Relaxed structures from a DFT study of Mo(CH3C(O)CC(CH3)O) adsorbed on Mo(110)

They can include metastable forms and reference structures, such as a clean host or a free molecule. Learned potentials proposed many of the starting structures, and made any amorphous part.

A slab (C5H6Mo65O2), relaxed in rev-vdW-DF2 with the first 32 atoms held:
78
Lattice="10.9074 0 0 -3.6358 10.2836 0 0 0 25" pbc="T T F"
Mo 0 0 6
Mo 2.727 0 6
Mo 5.454 0 6
Mo 8.181 0 6
Mo -0.909 2.571 6
Mo 1.818 2.571 6
Mo 4.545 2.571 6
Mo 7.272 2.571 6
Mo -1.818 5.142 6
Mo 0.909 5.142 6
Mo 3.636 5.142 6
Mo 6.363 5.142 6
Mo -2.727 7.713 6
Mo 0 7.713 6
Mo 2.727 7.713 6
Mo 5.454 7.713 6
Mo 0.909 1.285 8.226
Mo 3.636 1.285 8.226
Mo 6.363 1.285 8.226
Mo 9.089 1.285 8.226
Mo 0 3.856 8.226
Mo 2.727 3.856 8.226
Mo 5.454 3.856 8.226
Mo 8.181 3.856 8.226
Mo -0.909 6.427 8.226
Mo 1.818 6.427 8.226
Mo 4.545 6.427 8.226
Mo 7.272 6.427 8.226
Mo -1.818 8.998 8.226
Mo 0.909 8.998 8.226
Mo 3.636 8.998 8.226
Mo 6.363 8.998 8.226
Mo 5.463 0.002 10.426
Mo 8.192 0.016 10.449
Mo 1.807 2.563 10.449
Mo -0.017 7.668 10.427
Mo 5.462 7.736 10.423
Mo 0.003 0.003 10.456
Mo -0.909 2.569 10.469
Mo 4.535 2.591 10.488
Mo 7.266 2.596 10.452
Mo 0.915 5.125 10.468
Mo 3.631 5.142 10.5
Mo 9.084 5.132 10.465
Mo 6.355 5.159 10.472
Mo 2.725 7.706 10.478
Mo 8.174 7.713 10.464
Mo -0.913 10.279 10.462
Mo 3.615 1.222 12.63
Mo 0.922 1.289 12.61
Mo 6.356 1.293 12.616
Mo 9.122 1.276 12.599
Mo 0.016 3.855 12.61
Mo 8.144 3.858 12.587
Mo -0.905 6.419 12.582
Mo 7.298 6.426 12.615
Mo -1.876 9.007 12.617
Mo 0.882 8.956 12.593
Mo 6.387 8.998 12.604
Mo 2.67 3.834 12.679
Mo 5.443 3.82 12.683
Mo 1.81 6.405 12.718
Mo 4.594 6.519 12.67
Mo 3.684 9.039 12.66
O 4.068 4.108 14.263
C 3.228 6.419 14.446
Mo 2.004 9.938 14.425
C 4.261 5.443 14.688
C 2.649 7.124 15.553
O 2.456 8.399 15.648
H 6.135 4.985 15.656
C 5.196 5.518 15.868
H 5.437 6.564 16.103
H 2.306 5.258 16.607
H 4.74 5.046 16.757
C 2.198 6.339 16.757
H 1.141 6.57 16.956
H 2.772 6.652 17.644

A slab (C5H6Mo65O2), relaxed in rev-vdW-DF2 with the first 32 atoms held:
78
Lattice="10.9074 0 0 -3.6358 10.2836 0 0 0 25" pbc="T T F"
Mo 0 0 6
Mo 2.727 0 6
Mo 5.454 0 6
Mo 8.181 0 6
Mo -0.909 2.571 6
Mo 1.818 2.571 6
Mo 4.545 2.571 6
Mo 7.272 2.571 6
Mo -1.818 5.142 6
Mo 0.909 5.142 6
Mo 3.636 5.142 6
Mo 6.363 5.142 6
Mo -2.727 7.713 6
Mo 0 7.713 6
Mo 2.727 7.713 6
Mo 5.454 7.713 6
Mo 0.909 1.285 8.226
Mo 3.636 1.285 8.226
Mo 6.363 1.285 8.226
Mo 9.089 1.285 8.226
Mo 0 3.856 8.226
Mo 2.727 3.856 8.226
Mo 5.454 3.856 8.226
Mo 8.181 3.856 8.226
Mo -0.909 6.427 8.226
Mo 1.818 6.427 8.226
Mo 4.545 6.427 8.226
Mo 7.272 6.427 8.226
Mo -1.818 8.998 8.226
Mo 0.909 8.998 8.226
Mo 3.636 8.998 8.226
Mo 6.363 8.998 8.226
Mo 2.727 0.02 10.443
Mo 8.218 0.006 10.448
Mo 0.869 5.13 10.449
Mo 6.343 5.125 10.43
Mo 9.068 5.122 10.449
Mo 2.728 7.718 10.43
Mo 5.469 0.016 10.454
Mo 1.817 2.572 10.46
Mo 4.544 2.575 10.453
Mo 7.273 2.563 10.472
Mo 10 2.562 10.463
Mo 3.624 5.141 10.465
Mo -2.722 7.696 10.493
Mo -0.013 7.7 10.476
Mo 5.471 7.708 10.487
Mo -3.626 10.277 10.476
Mo 9.122 1.245 12.599
Mo 0.913 1.311 12.619
Mo 3.636 1.33 12.601
Mo 6.347 1.323 12.602
Mo 2.757 3.821 12.622
Mo 8.194 3.838 12.584
Mo -0.007 3.88 12.58
Mo 5.45 3.876 12.594
Mo 1.808 6.414 12.626
Mo 4.485 6.393 12.634
Mo 7.279 6.374 12.649
Mo 3.674 8.996 12.628
Mo -1.747 9.095 12.636
Mo 0.949 9.076 12.62
Mo 6.389 9.009 12.707
Mo -0.958 6.461 12.775
O 7.093 7.669 14.27
C -1.336 7.82 14.45
Mo 2.37 7.875 14.431
C 8.328 7.089 14.645
C -0.556 8.285 15.546
H 7.322 5.424 15.603
O 0.731 8.368 15.558
C 8.14 6.131 15.804
H -1.845 5.559 15.978
H 7.884 6.684 16.725
H -2.303 8.889 16.687
C -1.219 8.777 16.805
H -0.78 9.75 17.071
H -1.008 8.088 17.638

A slab (C5H6Mo65O2), relaxed in rev-vdW-DF2 with the first 32 atoms held:
78
Lattice="10.9074 0 0 -3.6358 10.2836 0 0 0 25" pbc="T T F"
Mo 0 0 6
Mo 2.727 0 6
Mo 5.454 0 6
Mo 8.181 0 6
Mo -0.909 2.571 6
Mo 1.818 2.571 6
Mo 4.545 2.571 6
Mo 7.272 2.571 6
Mo -1.818 5.142 6
Mo 0.909 5.142 6
Mo 3.636 5.142 6
Mo 6.363 5.142 6
Mo -2.727 7.713 6
Mo 0 7.713 6
Mo 2.727 7.713 6
Mo 5.454 7.713 6
Mo 0.909 1.285 8.226
Mo 3.636 1.285 8.226
Mo 6.363 1.285 8.226
Mo 9.089 1.285 8.226
Mo 0 3.856 8.226
Mo 2.727 3.856 8.226
Mo 5.454 3.856 8.226
Mo 8.181 3.856 8.226
Mo -0.909 6.427 8.226
Mo 1.818 6.427 8.226
Mo 4.545 6.427 8.226
Mo 7.272 6.427 8.226
Mo -1.818 8.998 8.226
Mo 0.909 8.998 8.226
Mo 3.636 8.998 8.226
Mo 6.363 8.998 8.226
Mo 1.801 2.55 10.43
Mo 3.634 5.144 10.429
Mo 9.081 5.129 10.441
Mo 5.469 7.738 10.431
Mo 5.46 0.003 10.452
Mo 8.173 0.01 10.466
Mo 4.536 2.558 10.479
Mo 7.264 2.578 10.468
Mo 9.99 2.574 10.461
Mo 0.893 5.138 10.461
Mo 6.363 5.146 10.472
Mo -0.013 7.719 10.494
Mo 2.727 7.736 10.465
Mo 8.178 7.688 10.451
Mo -3.63 10.281 10.472
Mo -0.896 10.265 10.494
Mo 3.665 1.314 12.587
Mo 6.369 1.306 12.624
Mo 9.075 1.293 12.599
Mo 0.881 1.352 12.576
Mo -0.036 3.868 12.603
Mo 2.712 3.855 12.608
Mo 8.178 3.886 12.614
Mo 4.539 6.447 12.611
Mo 7.278 6.419 12.594
Mo 3.597 9.044 12.62
Mo 6.38 8.983 12.577
Mo 5.485 3.853 12.67
Mo 1.798 6.422 12.671
Mo -0.864 6.478 12.715
Mo -1.874 9.037 12.699
Mo 0.981 8.998 12.746
O -0.605 9.371 14.282
Mo 3.425 5.296 14.423
C 0.519 7.23 14.375
C -0.791 7.962 14.518
H -2.696 8.131 15.521
C 1.332 7.168 15.555
O 2.256 6.278 15.749
C -1.704 7.688 15.698
H -1.834 6.603 15.82
H 0.646 9.061 16.401
H -1.311 8.109 16.637
C 1.251 8.187 16.663
H 2.274 8.515 16.895
H 0.85 7.717 17.576
